Relaxed point defects in Si4Ga3S3 (P-3m1)

Each is one defect in a periodic cell, named by the atoms that it adds and removes. Nearby atoms may have rearranged, and its site needn't be the most stable one. Unless it was free, the lattice is the bulk crystal's, which may come from another functional.

One interstitial H atom (Ga54HS54Si72, charge +1), loosely relaxed in r2SCAN+rVV10:
181
Lattice="11.1474 0 0 5.5737 9.6539 0 0 0 35.4692" pbc="T T T"
Si 5.565 3.213 1.157
Si 9.282 3.217 1.17
Si 12.998 3.216 1.17
Si 7.426 6.43 1.17
Si 11.141 6.432 1.173
Si 14.855 6.431 1.171
Si 9.284 9.648 1.171
Si 12.997 9.649 1.171
Si 16.714 9.65 1.174
Si 3.712 2.144 1.997
Si 7.423 2.146 1.997
Si 11.142 2.145 2.004
Si 5.569 5.356 1.997
Si 9.286 5.362 2.009
Si 13 5.362 2.01
Si 7.427 8.578 2.004
Si 11.143 8.578 2.01
Si 14.858 8.578 2.004
Si 3.722 2.151 4.344
Si 7.419 2.154 4.343
Si 5.573 5.35 4.343
Si 11.145 2.161 4.353
Si 9.288 5.364 4.357
Si 13.005 5.365 4.359
Si 7.442 8.574 4.353
Si 11.147 8.583 4.359
Si 14.853 8.577 4.353
Si 1.859 1.076 5.156
Si 5.574 1.075 5.193
Si 9.286 1.079 5.155
Si 3.716 4.293 5.193
Si 7.435 4.295 5.193
Si 11.149 4.301 5.195
Si 5.575 7.506 5.155
Si 9.296 7.509 5.195
Si 13.003 7.51 5.195
Ga 2.039 1.183 7.527
Ga 9.125 1.183 7.527
Ga 5.583 7.319 7.527
Ga 5.583 1.095 7.584
Ga 3.736 4.295 7.584
Ga 7.431 4.295 7.584
Ga 11.157 4.309 7.581
Ga 9.306 7.515 7.581
Ga 13.008 7.515 7.581
S 0.001 0.004 8.359
S 3.737 0.013 8.607
S 7.424 0.014 8.608
S 1.875 3.237 8.607
S 5.582 3.228 8.602
S 9.289 3.237 8.608
S 3.72 6.43 8.607
S 7.444 6.432 8.607
S 11.155 6.445 8.599
H 16.716 9.65 9.722
S 5.583 1.08 11.74
S 9.317 1.072 11.75
S 3.725 4.299 11.739
S 7.443 4.299 11.734
S 11.156 4.299 11.732
S 9.3 7.515 11.732
S 13.013 7.516 11.734
S 1.852 1.072 11.75
S 5.584 7.536 11.751
Ga 0.01 0.009 12.814
Ga 7.438 0.001 12.753
Ga 5.585 3.226 12.752
Ga 9.3 3.232 12.754
Ga 13.009 3.232 12.754
Ga 7.448 6.441 12.754
Ga 11.155 6.442 12.751
Ga 14.865 6.443 12.754
Ga 9.301 9.653 12.754
Ga 0.012 0.011 15.243
Ga 3.726 0.007 15.195
Ga 7.446 0.011 15.194
Ga 1.866 3.227 15.194
Ga 5.589 3.23 15.19
Ga 9.302 3.228 15.194
Ga 3.73 6.447 15.194
Ga 7.444 6.445 15.194
Ga 11.159 6.445 15.191
S 1.878 1.088 16.208
S 5.587 1.083 16.187
S 9.296 1.09 16.208
S 3.728 4.301 16.187
S 7.446 4.302 16.193
S 11.16 4.303 16.193
S 5.588 7.511 16.207
S 9.303 7.518 16.192
S 13.019 7.52 16.189
S 3.707 2.139 19.274
S 7.42 2.139 19.272
S 11.137 2.139 19.275
S 5.564 5.355 19.272
S 9.279 5.356 19.272
S 12.995 5.357 19.275
S 7.422 8.574 19.275
S 11.138 8.574 19.276
S 14.853 8.574 19.275
Ga 5.567 3.213 20.284
Ga 9.278 3.213 20.283
Ga 12.998 3.212 20.284
Ga 7.422 6.428 20.283
Ga 11.137 6.429 20.286
Ga 14.857 6.429 20.285
Ga 9.281 9.649 20.284
Ga 16.712 9.648 20.284
Ga 12.996 9.651 20.285
Ga 5.568 3.214 22.723
Ga 9.28 3.214 22.722
Ga 12.999 3.213 22.724
Ga 7.424 6.43 22.722
Ga 11.139 6.431 22.725
Ga 14.858 6.431 22.724
Ga 16.714 9.65 22.724
Ga 9.282 9.651 22.724
Ga 12.998 9.652 22.724
S 3.709 2.141 23.729
S 7.423 2.141 23.731
S 11.138 2.141 23.728
S 5.566 5.357 23.731
S 9.28 5.357 23.731
S 12.997 5.358 23.729
S 7.423 8.575 23.728
S 11.139 8.576 23.729
S 14.855 8.576 23.729
S 5.552 3.199 26.896
S 9.268 3.2 26.893
S 12.984 3.199 26.895
S 7.41 6.418 26.892
S 11.125 6.417 26.889
S 14.842 6.417 26.894
S 9.267 9.635 26.893
S 12.984 9.635 26.894
S 16.7 9.636 26.895
Ga 3.693 2.124 27.889
Ga 7.41 2.125 27.888
Ga 11.123 2.126 27.888
Ga 5.552 5.345 27.888
Ga 9.267 5.344 27.885
Ga 12.98 5.344 27.886
Ga 7.409 8.56 27.887
Ga 11.123 8.559 27.885
Ga 14.84 8.561 27.888
Si 3.699 2.132 30.282
Si 7.417 2.132 30.28
Si 11.131 2.132 30.281
Si 5.558 5.351 30.28
Si 9.274 5.351 30.278
Si 12.988 5.351 30.278
Si 7.415 8.568 30.281
Si 11.131 8.567 30.277
Si 14.847 8.568 30.281
Si 1.844 1.061 31.112
Si 5.561 1.06 31.108
Si 9.276 1.061 31.112
Si 3.701 4.28 31.108
Si 7.419 4.28 31.108
Si 11.133 4.28 31.109
Si 5.56 7.497 31.112
Si 9.276 7.497 31.109
Si 12.991 7.498 31.11
Si 1.847 1.065 33.46
Si 5.563 1.062 33.455
Si 9.279 1.065 33.46
Si 3.704 4.284 33.455
Si 7.422 4.283 33.456
Si 11.137 4.284 33.457
Si 5.563 7.501 33.46
Si 9.28 7.5 33.457
Si 12.994 7.5 33.458
Si 5.564 3.211 34.283
Si 9.281 3.214 34.292
Si 12.997 3.214 34.292
Si 7.424 6.43 34.292
Si 11.139 6.43 34.294
Si 14.854 6.43 34.293
Si 9.282 9.647 34.292
Si 12.997 9.647 34.293
Si 16.713 9.648 34.295

One interstitial H atom (Ga54HS54Si72, charge -1), loosely relaxed in r2SCAN+rVV10:
181
Lattice="11.1474 0 0 5.5737 9.6539 0 0 0 35.4692" pbc="T T T"
Si 0.001 0.002 1.18
Si 3.716 0.002 1.177
Si 7.431 0.002 1.18
Si 1.859 3.22 1.177
Si 5.574 3.219 1.177
Si 9.289 3.22 1.179
Si 3.716 6.436 1.18
Si 7.432 6.436 1.18
Si 11.147 6.437 1.178
Si 3.718 2.149 2.015
Si 7.434 2.15 2.016
Si 11.15 2.151 2.015
Si 5.577 5.366 2.016
Si 9.293 5.367 2.018
Si 13.006 5.366 2.016
Si 7.435 8.584 2.016
Si 11.149 8.584 2.016
Si 14.865 8.584 2.015
Si 3.723 2.154 4.361
Si 7.439 2.156 4.363
Si 11.155 2.156 4.361
Si 5.582 5.372 4.363
Si 9.297 5.373 4.365
Si 13.012 5.371 4.363
Si 7.44 8.591 4.362
Si 11.154 8.591 4.363
Si 14.872 8.592 4.361
Si 1.867 1.085 5.193
Si 5.584 1.085 5.194
Si 9.3 1.085 5.193
Si 3.726 4.301 5.193
Si 7.441 4.302 5.197
Si 11.156 4.302 5.198
Si 5.584 7.52 5.193
Si 9.299 7.52 5.198
Si 13.016 7.52 5.19
Ga 1.877 1.094 7.587
Ga 5.594 1.092 7.587
Ga 9.305 1.096 7.585
Ga 3.735 4.31 7.586
Ga 7.453 4.31 7.592
Ga 11.164 4.312 7.593
Ga 5.594 7.526 7.585
Ga 9.309 7.526 7.593
Ga 13.017 7.527 7.582
S 0.014 0.018 8.566
S 3.734 0.02 8.571
S 7.45 0.015 8.57
S 1.876 3.237 8.573
S 5.59 3.236 8.571
S 9.307 3.235 8.578
S 3.729 6.457 8.565
S 7.448 6.455 8.577
S 11.165 6.454 8.581
S 1.823 1.052 11.664
S 5.626 1.069 11.666
S 9.297 1.074 11.718
S 3.74 4.346 11.657
S 7.453 4.301 11.72
S 11.182 4.274 11.727
S 5.577 7.517 11.717
S 9.296 7.541 11.728
S 13.004 7.508 11.726
Ga 0.003 0.004 12.712
Ga 7.441 0.003 12.712
Ga 5.465 3.162 12.745
Ga 9.318 3.26 12.691
Ga 3.722 6.444 12.713
Ga 7.475 6.437 12.692
Ga 11.111 6.406 12.692
Ga 3.726 0.214 12.782
Ga 2.088 3.103 12.802
H 3.695 2.157 13.471
Ga 9.289 3.237 15.136
Ga 7.45 6.431 15.137
Ga 11.128 6.43 15.14
Ga 0.012 0.01 15.152
Ga 7.429 0.007 15.151
Ga 5.573 3.223 15.152
Ga 12.988 3.241 15.187
Ga 3.718 6.435 15.153
Ga 9.298 9.637 15.177
S 1.862 1.076 16.176
S 5.583 1.081 16.174
S 9.294 1.079 16.153
S 3.727 4.303 16.178
S 7.451 4.305 16.181
S 11.12 4.306 16.204
S 5.582 7.514 16.151
S 9.288 7.491 16.203
S 13.004 7.512 16.153
S 3.708 2.138 19.26
S 7.423 2.139 19.261
S 11.137 2.137 19.264
S 5.566 5.356 19.26
S 9.278 5.355 19.265
S 12.997 5.356 19.262
S 7.422 8.572 19.263
S 11.139 8.573 19.261
S 14.854 8.573 19.262
Ga 5.567 3.213 20.26
Ga 9.281 3.212 20.262
Ga 12.998 3.211 20.259
Ga 3.711 6.428 20.26
Ga 7.424 6.429 20.263
Ga 11.137 6.428 20.259
Ga 9.282 9.647 20.259
Ga 12.998 9.65 20.26
Ga 16.714 9.647 20.261
Ga 7.427 -0.001 22.701
Ga 5.57 3.214 22.702
Ga 9.282 3.213 22.703
Ga 13.002 3.214 22.701
Ga 3.714 6.43 22.702
Ga 7.425 6.43 22.704
Ga 11.141 6.43 22.7
Ga 16.716 9.649 22.702
Ga 9.285 9.651 22.701
S 3.711 2.141 23.719
S 7.424 2.141 23.723
S 11.142 2.141 23.719
S 5.568 5.356 23.724
S 9.283 5.357 23.721
S 13 5.358 23.718
S 7.426 8.576 23.719
S 11.142 8.576 23.716
S 14.857 8.575 23.719
S 5.557 3.2 26.888
S 9.271 3.2 26.891
S 12.991 3.199 26.893
S 7.414 6.417 26.888
S 11.13 6.417 26.892
S 14.848 6.416 26.892
S 9.273 9.637 26.891
S 12.989 9.637 26.893
S 16.705 9.636 26.893
Ga 3.7 2.125 27.892
Ga 7.412 2.128 27.89
Ga 11.129 2.127 27.889
Ga 5.558 5.342 27.89
Ga 9.269 5.344 27.888
Ga 12.987 5.344 27.889
Ga 7.415 8.559 27.888
Ga 11.128 8.561 27.889
Ga 14.845 8.56 27.89
Si 3.704 2.133 30.282
Si 7.423 2.134 30.281
Si 11.136 2.132 30.281
Si 5.564 5.353 30.281
Si 9.28 5.352 30.28
Si 12.994 5.352 30.281
Si 7.42 8.569 30.28
Si 11.137 8.569 30.28
Si 14.854 8.569 30.281
Si 1.849 1.062 31.115
Si 5.566 1.063 31.114
Si 9.281 1.062 31.117
Si 3.708 4.282 31.114
Si 7.424 4.281 31.114
Si 11.139 4.28 31.114
Si 5.565 7.499 31.117
Si 9.281 7.499 31.113
Si 12.997 7.499 31.115
Si 1.854 1.068 33.463
Si 5.57 1.068 33.462
Si 9.285 1.069 33.465
Si 3.712 4.287 33.462
Si 7.428 4.287 33.462
Si 11.144 4.287 33.461
Si 5.57 7.504 33.465
Si 9.286 7.504 33.461
Si 13.002 7.504 33.463
Si 1.856 3.216 34.299
Si 5.572 3.216 34.3
Si 9.288 3.217 34.301
Si 3.714 6.433 34.302
Si 7.432 6.433 34.301
Si 11.146 6.433 34.3
Si 5.572 9.652 34.302
Si 9.289 9.651 34.3
Si 13.003 9.651 34.302

One interstitial H atom (Ga114HS114Si152, atomic moments summing to 0.6 μB), relaxed in r2SCAN+rVV10:
381
Lattice="-14.8632 -6.436 0 -1.8579 -16.0899 0 0 0 35.4692" pbc="T T T"
Si -14.858 -19.306 1.173
Si -11.143 -19.306 1.172
Si -13.001 -16.087 1.173
Si -9.286 -16.089 1.173
Si -5.569 -16.088 1.173
Si -14.858 -12.869 1.172
Si -11.142 -12.87 1.173
Si -7.426 -12.87 1.171
Si -3.71 -12.87 1.172
Si -13 -9.652 1.172
Si -9.285 -9.651 1.171
Si -5.569 -9.652 1.172
Si -1.853 -9.653 1.171
Si -14.858 -6.433 1.173
Si -11.143 -6.434 1.171
Si -7.427 -6.433 1.172
Si -3.711 -6.435 1.171
Si -5.568 -3.216 1.171
Si -1.853 -3.216 1.171
Si -13.003 -20.379 2.015
Si -14.861 -17.16 2.016
Si -11.146 -17.161 2.016
Si -7.429 -17.16 2.015
Si -13.003 -13.941 2.016
Si -9.286 -13.943 2.015
Si -5.571 -13.942 2.015
Si -1.855 -13.942 2.018
Si -14.861 -10.723 2.014
Si -11.144 -10.724 2.015
Si -7.43 -10.724 2.014
Si -3.713 -10.724 2.016
Si -13.002 -7.506 2.016
Si -9.287 -7.505 2.015
Si -5.571 -7.506 2.014
Si -1.855 -7.507 2.013
Si -7.429 -4.287 2.014
Si -3.713 -4.29 2.014
Si -1.855 -1.07 2.015
Si -12.996 -20.379 4.36
Si -14.856 -17.159 4.362
Si -11.14 -17.161 4.361
Si -7.424 -17.161 4.36
Si -12.997 -13.94 4.361
Si -9.279 -13.943 4.36
Si -5.565 -13.941 4.36
Si -1.848 -13.941 4.363
Si -14.855 -10.724 4.359
Si -11.137 -10.724 4.36
Si -7.423 -10.724 4.359
Si -3.707 -10.725 4.361
Si -12.997 -7.508 4.361
Si -9.281 -7.506 4.36
Si -5.565 -7.507 4.359
Si -1.85 -7.508 4.358
Si -7.422 -4.288 4.36
Si -3.706 -4.289 4.359
Si -1.85 -1.069 4.36
Si -14.854 -21.452 5.196
Si -12.998 -18.233 5.196
Si -9.282 -18.233 5.197
Si -14.855 -15.013 5.196
Si -11.139 -15.014 5.193
Si -7.423 -15.016 5.196
Si -3.708 -15.013 5.196
Si -12.996 -11.795 5.195
Si -9.28 -11.797 5.197
Si -5.566 -11.795 5.197
Si -1.849 -11.795 5.202
Si -14.857 -8.579 5.195
Si -11.139 -8.579 5.197
Si -7.424 -8.578 5.195
Si -3.708 -8.579 5.196
Si -9.28 -5.36 5.195
Si -5.565 -5.361 5.194
Si -1.849 -5.362 5.195
Si -3.708 -2.143 5.195
Ga -14.857 -21.448 7.588
Ga -13 -18.234 7.587
Ga -9.282 -18.234 7.589
Ga -14.857 -15.011 7.588
Ga -11.139 -15.014 7.585
Ga -7.423 -15.017 7.589
Ga -3.709 -15.013 7.588
Ga -12.996 -11.794 7.588
Ga -9.278 -11.797 7.589
Ga -5.562 -11.797 7.59
Ga -1.848 -11.793 7.596
Ga -14.856 -8.579 7.587
Ga -11.139 -8.579 7.589
Ga -7.423 -8.581 7.588
Ga -3.706 -8.577 7.589
Ga -9.283 -5.362 7.587
Ga -5.568 -5.362 7.586
Ga -1.85 -5.36 7.587
Ga -3.709 -2.145 7.587
S -14.853 -19.306 8.582
S -11.14 -19.307 8.576
S -12.997 -16.085 8.574
S -9.282 -16.088 8.578
S -5.565 -16.09 8.578
S -14.853 -12.867 8.578
S -11.138 -12.869 8.577
S -7.421 -12.871 8.579
S -3.706 -12.87 8.583
S -12.997 -9.651 8.58
S -9.28 -9.652 8.579
S -5.564 -9.651 8.579
S -1.849 -9.647 8.583
S -14.857 -6.435 8.575
S -11.139 -6.433 8.577
S -7.423 -6.436 8.576
S -3.708 -6.432 8.578
S -5.565 -3.217 8.578
S -1.85 -3.216 8.578
S -14.879 -21.503 11.677
S -12.96 -18.179 11.678
S -9.262 -18.23 11.718
S -14.863 -15.016 11.741
S -11.126 -15.006 11.732
S -7.414 -15.006 11.734
S -3.706 -15.003 11.736
S -12.995 -11.807 11.732
S -9.274 -11.801 11.733
S -5.567 -11.791 11.737
S -14.854 -8.593 11.727
S -11.128 -8.59 11.719
S -7.423 -8.584 11.73
S -3.716 -8.575 11.738
S -9.244 -5.376 11.692
S -5.553 -5.354 11.729
S -1.849 -5.365 11.728
S -3.694 -2.134 11.73
S -1.814 -11.813 11.757
Ga -11.215 -19.35 12.744
Ga -12.992 -16.08 12.732
Ga -9.269 -16.11 12.726
Ga -5.553 -16.075 12.74
Ga -14.856 -12.877 12.74
Ga -11.13 -12.871 12.741
Ga -7.413 -12.865 12.747
Ga -3.648 -12.825 12.716
Ga -5.568 -9.651 12.742
Ga -1.858 -9.718 12.72
Ga -12.969 -9.647 12.722
Ga -9.299 -9.647 12.732
Ga -14.856 -6.438 12.724
Ga -7.411 -6.435 12.727
Ga -3.707 -6.436 12.742
Ga -11.133 -6.336 12.745
Ga -5.572 -3.195 12.727
Ga -1.844 -3.22 12.733
Ga -14.472 -19.521 12.898
H -13.049 -20.346 13.564
Ga -16.715 -22.521 15.168
Ga -11.148 -19.299 15.17
Ga -12.999 -16.083 15.176
Ga -9.275 -16.089 15.171
Ga -5.559 -16.08 15.179
Ga -14.858 -12.869 15.178
Ga -11.137 -12.869 15.18
Ga -7.426 -12.865 15.184
Ga -3.72 -12.856 15.163
Ga -12.991 -9.65 15.167
Ga -9.291 -9.648 15.175
Ga -5.575 -9.644 15.182
Ga -1.866 -9.641 15.166
Ga -11.145 -6.422 15.169
Ga -7.425 -6.428 15.169
Ga -3.714 -6.424 15.18
Ga -5.566 -3.203 15.171
Ga -1.845 -3.216 15.172
Ga -14.907 -19.273 15.257
S -14.864 -21.463 16.194
S -12.99 -18.217 16.197
S -9.271 -18.223 16.196
S -14.861 -15.011 16.185
S -11.134 -15.013 16.184
S -7.421 -15.012 16.191
S -3.707 -15.007 16.185
S -13 -11.796 16.184
S -9.285 -11.793 16.193
S -5.577 -11.79 16.195
S -1.898 -11.767 16.234
S -14.854 -8.58 16.179
S -11.144 -8.585 16.196
S -7.433 -8.571 16.187
S -3.719 -8.564 16.191
S -9.283 -5.356 16.17
S -1.852 -5.357 16.19
S -5.571 -5.349 16.184
S -3.701 -2.139 16.184
S -12.999 -20.38 19.28
S -14.86 -17.163 19.283
S -11.143 -17.16 19.279
S -7.427 -17.156 19.281
S -13.005 -13.944 19.278
S -9.289 -13.941 19.28
S -5.57 -13.939 19.283
S -1.854 -13.942 19.289
S -14.865 -10.725 19.282
S -11.149 -10.725 19.281
S -7.431 -10.722 19.283
S -3.716 -10.722 19.288
S -13.004 -7.508 19.286
S -9.287 -7.506 19.282
S -5.573 -7.506 19.283
S -1.858 -7.507 19.282
S -7.428 -4.288 19.281
S -3.714 -4.287 19.284
S -1.855 -1.068 19.285
Ga -14.855 -19.308 20.286
Ga -11.142 -19.305 20.282
Ga -13.002 -16.09 20.282
Ga -9.287 -16.085 20.283
Ga -5.571 -16.083 20.287
Ga -14.863 -12.872 20.284
Ga -11.15 -12.871 20.283
Ga -7.432 -12.867 20.285
Ga -3.713 -12.867 20.29
Ga -13.008 -9.655 20.287
Ga -9.292 -9.653 20.285
Ga -1.855 -9.652 20.287
Ga -5.575 -9.649 20.29
Ga -14.86 -6.435 20.292
Ga -11.144 -6.436 20.286
Ga -7.429 -6.433 20.287
Ga -3.716 -6.433 20.287
Ga -5.571 -3.21 20.285
Ga -1.858 -3.214 20.288
Ga -14.856 -19.307 22.726
Ga -11.142 -19.305 22.722
Ga -13.002 -16.089 22.722
Ga -9.288 -16.084 22.723
Ga -5.573 -16.083 22.728
Ga -14.864 -12.873 22.724
Ga -11.15 -12.872 22.723
Ga -7.433 -12.867 22.725
Ga -3.714 -12.868 22.73
Ga -13.008 -9.655 22.726
Ga -9.293 -9.653 22.726
Ga -1.854 -9.653 22.727
Ga -5.575 -9.65 22.73
Ga -14.861 -6.434 22.733
Ga -11.144 -6.435 22.726
Ga -7.429 -6.434 22.727
Ga -3.716 -6.433 22.728
Ga -5.572 -3.211 22.725
Ga -1.858 -3.216 22.729
S -12.999 -20.379 23.737
S -14.858 -17.162 23.739
S -11.144 -17.161 23.736
S -7.431 -17.157 23.74
S -13.005 -13.945 23.738
S -9.29 -13.941 23.739
S -5.574 -13.939 23.741
S -1.853 -13.941 23.74
S -14.864 -10.727 23.742
S -11.149 -10.728 23.739
S -7.433 -10.724 23.741
S -3.714 -10.723 23.742
S -13.002 -7.508 23.74
S -9.288 -7.508 23.74
S -5.573 -7.505 23.744
S -1.857 -7.508 23.74
S -7.429 -4.287 23.738
S -3.716 -4.287 23.741
S -1.858 -1.069 23.743
S -14.866 -19.306 26.888
S -11.15 -19.305 26.888
S -13.008 -16.089 26.888
S -9.292 -16.087 26.887
S -5.576 -16.086 26.887
S -1.86 -16.087 26.888
S -14.866 -12.871 26.889
S -11.152 -12.87 26.887
S -7.436 -12.868 26.888
S -3.719 -12.87 26.888
S -13.009 -9.651 26.888
S -9.294 -9.65 26.888
S -5.577 -9.651 26.89
S -1.861 -9.652 26.889
S -11.151 -6.432 26.888
S -7.435 -6.433 26.889
S -3.719 -6.433 26.89
S -5.576 -3.215 26.888
S -1.86 -3.215 26.889
Ga -13.007 -20.377 27.884
Ga -14.866 -17.162 27.883
Ga -11.148 -17.16 27.883
Ga -7.433 -17.158 27.882
Ga -13.007 -13.945 27.883
Ga -9.294 -13.941 27.882
Ga -5.578 -13.941 27.883
Ga -1.86 -13.942 27.883
Ga -14.865 -10.726 27.884
Ga -11.152 -10.724 27.883
Ga -7.437 -10.722 27.883
Ga -3.719 -10.725 27.885
Ga -13.008 -7.506 27.884
Ga -9.294 -7.504 27.884
Ga -5.577 -7.506 27.886
Ga -1.861 -7.507 27.885
Ga -7.433 -4.287 27.883
Ga -3.717 -4.287 27.884
Ga -1.86 -1.069 27.883
Si -13.008 -20.378 30.275
Si -14.866 -17.159 30.274
Si -11.151 -17.16 30.274
Si -7.436 -17.16 30.273
Si -13.008 -13.942 30.274
Si -9.293 -13.943 30.274
Si -5.577 -13.942 30.274
Si -1.86 -13.943 30.274
Si -14.867 -10.725 30.275
Si -11.15 -10.725 30.274
Si -7.436 -10.724 30.274
Si -3.72 -10.726 30.275
Si -13.009 -7.508 30.274
Si -9.294 -7.505 30.274
Si -5.578 -7.506 30.276
Si -1.861 -7.508 30.275
Si -7.434 -4.288 30.274
Si -3.718 -4.287 30.275
Si -1.862 -1.069 30.274
Si -14.866 -21.452 31.109
Si -13.009 -18.233 31.11
Si -9.293 -18.233 31.11
Si -14.866 -15.014 31.11
Si -11.151 -15.015 31.11
Si -7.435 -15.016 31.109
Si -3.718 -15.013 31.109
Si -13.008 -11.797 31.109
Si -9.292 -11.798 31.109
Si -5.579 -11.797 31.109
Si -1.86 -11.797 31.109
Si -14.868 -8.579 31.109
Si -11.151 -8.58 31.109
Si -7.437 -8.578 31.109
Si -3.72 -8.581 31.109
Si -9.292 -5.36 31.109
Si -5.576 -5.36 31.109
Si -1.861 -5.362 31.109
Si -3.72 -2.141 31.109
Si -14.863 -21.452 33.454
Si -13.005 -18.233 33.455
Si -9.289 -18.235 33.455
Si -14.863 -15.015 33.456
Si -11.147 -15.016 33.456
Si -7.432 -15.017 33.455
Si -3.715 -15.016 33.454
Si -13.004 -11.798 33.455
Si -9.288 -11.798 33.455
Si -5.573 -11.798 33.455
Si -1.857 -11.799 33.454
Si -14.863 -8.58 33.454
Si -11.148 -8.58 33.454
Si -7.432 -8.579 33.454
Si -3.716 -8.581 33.454
Si -9.289 -5.362 33.455
Si -5.572 -5.361 33.454
Si -1.857 -5.362 33.455
Si -3.715 -2.143 33.454
Si -14.864 -19.307 34.298
Si -11.15 -19.306 34.297
Si -13.007 -16.087 34.298
Si -9.292 -16.089 34.297
Si -5.575 -16.087 34.297
Si -1.859 -16.088 34.297
Si -14.864 -12.869 34.297
Si -11.147 -12.87 34.298
Si -7.432 -12.871 34.297
Si -3.717 -12.87 34.297
Si -13.007 -9.652 34.297
Si -9.291 -9.651 34.296
Si -5.576 -9.652 34.296
Si -1.86 -9.653 34.296
Si -11.149 -6.435 34.296
Si -7.432 -6.433 34.297
Si -3.717 -6.435 34.296
Si -5.574 -3.216 34.297
Si -1.86 -3.216 34.296
